Relaxed surfaces of LiCuSRb2Se (Pmm2)

Miller indices refer to the conventional cell with roughly a = 4.3 Å, b = 4.4 Å, c = 7.5 Å. A slab's termination, or an adsorbate's site, needn't be the most stable one. Unless it was free, the lattice is the bulk crystal's, which may come from another functional.

A (001) slab (2 Cu, 2 Li, 4 Rb, 2 S and 2 Se atoms), relaxed in r2SCAN+rVV10 with the first 4 atoms held:
12
Lattice="4.3411 0 0 0 4.3775 0 0 0 28.5005" pbc="T T F"
S 0 0 11.843
Rb 2.171 2.189 13.071
Rb 0 0 15.43
Se 2.171 2.189 16.698
Rb 0 0 7.993
Se 2.171 2.189 9.276
Cu 2.171 0 10.627
Li 0 2.189 10.62
Li 0 2.189 18.048
Cu 2.171 0 18.061
S 0 0 19.26
Rb 2.171 2.189 20.514

A (100) slab (8 Cu, 8 Li, 16 Rb, 8 S and 8 Se atoms), relaxed in r2SCAN+rVV10:
48
Lattice="7.4799 0 0 0 8.7551 0 0 0 33.2645" pbc="T T F"
Rb 1.85 5.763 7.415
Se 6.216 6.869 7.741
Cu 0.135 8.266 8.793
Rb 4.987 4.462 9.825
Rb 4.65 0.074 9.924
Li 0.077 6.389 10.329
S 1.386 0.117 10.403
Li 0.385 2.283 10.399
S 1.411 4.409 10.38
Se 6.079 2.247 12.176
Se 6.049 6.622 12.274
Cu 0 0.034 12.357
Cu 0.071 4.401 12.365
Rb 2.544 6.606 12.428
Rb 2.615 2.265 12.5
Rb 4.811 0.053 14.44
Li 7.403 2.241 14.437
Rb 4.821 4.432 14.433
S 1.132 0.056 14.499
S 1.137 4.428 14.525
Li 7.4 6.618 14.463
Cu 7.422 0.052 16.624
Rb 2.401 2.242 16.64
Se 6.013 2.242 16.619
Cu 7.422 4.43 16.641
Rb 2.401 6.619 16.625
Se 6.013 6.62 16.645
S 1.137 0.051 18.739
Rb 4.821 0.054 18.831
Li 7.4 2.24 18.801
S 1.132 4.434 18.766
Rb 4.811 4.431 18.825
Li 7.403 6.619 18.827
Rb 2.544 2.229 20.837
Rb 2.615 6.642 20.764
Cu 0.071 0.023 20.899
Cu 0 4.412 20.907
Se 6.049 2.244 20.991
Se 6.079 6.625 21.089
S 1.411 0.032 22.884
Li 0.077 2.012 22.936
S 1.386 4.494 22.861
Li 0.385 6.66 22.866
Rb 4.65 4.451 23.34
Rb 4.987 0.085 23.44
Cu 0.135 3.889 24.471
Se 6.216 2.491 25.524
Rb 1.85 1.385 25.85

A (111) slab (5 Cu, 5 Li, 10 Rb, 5 S and 5 Se atoms), relaxed in r2SCAN+rVV10 with the first 10 atoms held:
30
Lattice="6.1651 0 0 3.0568 8.0901 0 0 0 29.1495" pbc="T T F"
Rb 3.108 3.293 12.166
Se 6.191 4.465 12.65
S 3.108 6.892 13.65
Rb 6.191 8.027 14.117
Li 4.662 5.155 14.601
Cu 7.745 5.164 14.605
Rb 6.217 2.118 15.016
Se 3.134 3.291 15.5
S 6.217 5.718 16.5
Rb 3.134 6.852 16.967
Rb 3.018 2.218 8.059
S 6.044 1.247 8.404
Rb 6.158 4.587 9.116
Li 4.325 7.633 9.199
Cu 7.894 7.731 9.448
Se 3.073 5.608 9.792
S 6.102 8.001 10.818
Rb 6.263 1.282 11.577
Cu 4.601 6.308 11.763
Li 7.731 6.289 11.77
Li 1.59 4.01 17.405
Cu 4.708 4.022 17.436
Rb 3.196 0.77 17.681
Se 6.214 2.156 18.391
S 3.181 4.607 19.263
Cu 1.957 2.701 19.759
Li 4.428 2.742 20.036
Rb 6.261 5.628 19.989
Se 3.059 0.959 21.002
Rb 3.079 7.981 21.231

A (112) slab (5 Cu, 5 Li, 10 Rb, 5 S and 5 Se atoms), relaxed in r2SCAN+rVV10 with the first 8 atoms held:
30
Lattice="6.1651 0 0 -0.0515 9.693 0 0 0 26.2927" pbc="T T F"
Rb 3.083 7.68 11.207
Rb 0 9.5 12.707
S 3.108 4.772 12.805
Cu 1.58 2.84 13.209
Li 4.662 2.832 13.203
Se 3.134 0.786 13.514
Rb 0.026 5.719 13.585
Rb 3.108 7.54 15.086
Rb 0.01 3.937 7.842
S 2.9 8.512 8.163
Rb 6.042 9.486 8.309
Li 4.306 6.692 8.585
Se 3.077 4.611 8.756
Cu 1.697 6.699 8.834
Rb 3.071 1.627 10.186
S 6.09 6.634 10.278
Li 1.572 4.683 10.828
Cu 4.544 4.654 10.845
Se 0.005 2.707 11.094
S 0.046 2.864 15.178
Li 1.609 0.999 15.523
Cu 4.665 1.054 15.54
Se -0.017 8.616 16.031
Rb 3.104 3.953 16.078
S 3.182 1.038 17.45
Cu 1.877 8.792 17.517
Li 4.351 8.768 17.786
Rb 6.104 5.839 18.117
Se 2.981 6.818 18.347
Rb 0.126 1.765 18.389

A (111) slab (7 Cu, 7 Li, 14 Rb, 7 S and 7 Se atoms), relaxed in r2SCAN+rVV10 with the first 14 atoms held:
42
Lattice="6.1651 0 0 3.0568 8.0901 0 0 0 34.8494" pbc="T T F"
Li 4.662 5.155 14.601
Cu 7.745 5.164 14.605
Rb 6.217 2.118 15.016
Se 3.134 3.291 15.5
S 6.217 5.718 16.5
Rb 3.134 6.852 16.967
Li 1.606 3.981 17.451
Cu 4.688 3.99 17.455
Rb 3.16 0.944 17.866
Se 6.242 2.116 18.35
S 3.16 4.543 19.35
Rb 6.242 5.678 19.817
Cu 1.631 2.815 20.305
Li 4.714 2.806 20.301
Rb 3.024 2.291 8.056
S 6.052 1.34 8.446
Rb 6.165 4.666 9.131
Li 4.333 7.714 9.217
Cu 7.898 7.813 9.468
Se 3.079 5.686 9.78
S 6.106 8.058 10.836
Rb 6.272 1.32 11.629
Li 7.749 6.336 11.779
Cu 4.593 6.354 11.77
Rb 3.133 3.319 12.082
Se 6.197 4.542 12.66
S 3.108 6.873 13.678
Rb 6.191 8.01 14.139
Rb 3.163 7.873 20.719
Se 3.189 0.951 21.188
S 6.274 3.336 22.176
Rb 3.204 4.536 22.702
Li 1.658 1.658 23.098
Cu 4.753 1.669 23.128
Rb 6.314 6.51 23.365
Se 3.164 7.895 24.093
S 3.24 2.255 24.963
Cu 2.018 0.348 25.455
Li 4.486 0.389 25.732
Rb 6.32 3.272 25.671
Se 6.176 6.69 26.69
Rb 3.138 5.625 26.937
